Relaxed point defects in TiCuSn (P63mc)

Each is one defect in a periodic cell, named by the atoms that it adds and removes. Nearby atoms may have rearranged, and its site needn't be the most stable one. Unless it was free, the lattice is the bulk crystal's, which may come from another functional.

One interstitial O atom (Cu6OSn6Ti6, net moment 0.1 μB), relaxed in r2SCAN with the lattice free:
19
Lattice="-0.0938 0.054 6.3563 6.5498 3.6539 -0.0676 -0.1107 7.4992 0.0678" pbc="T T T"
Sn 2.206 8.664 1.245
Cu -0.01 2.508 1.299
Sn 4.335 4.944 1.535
Sn -0.058 5.026 1.603
Cu 2.142 6.232 1.963
Cu 4.28 9.936 1.963
Ti 0.121 0.208 3.122
O 1.084 1.877 3.122
Ti 2.047 3.545 3.122
Ti 4.304 7.453 3.123
Cu -0.084 5.02 4.35
Cu 4.327 4.97 4.282
Sn 2.115 6.226 4.71
Sn 4.272 9.962 4.71
Sn 6.402 6.242 5
Cu 2.068 8.744 5.014
Ti 2.154 3.837 6.301
Ti 4.257 7.48 6.3
Ti -0.19 7.469 6.368
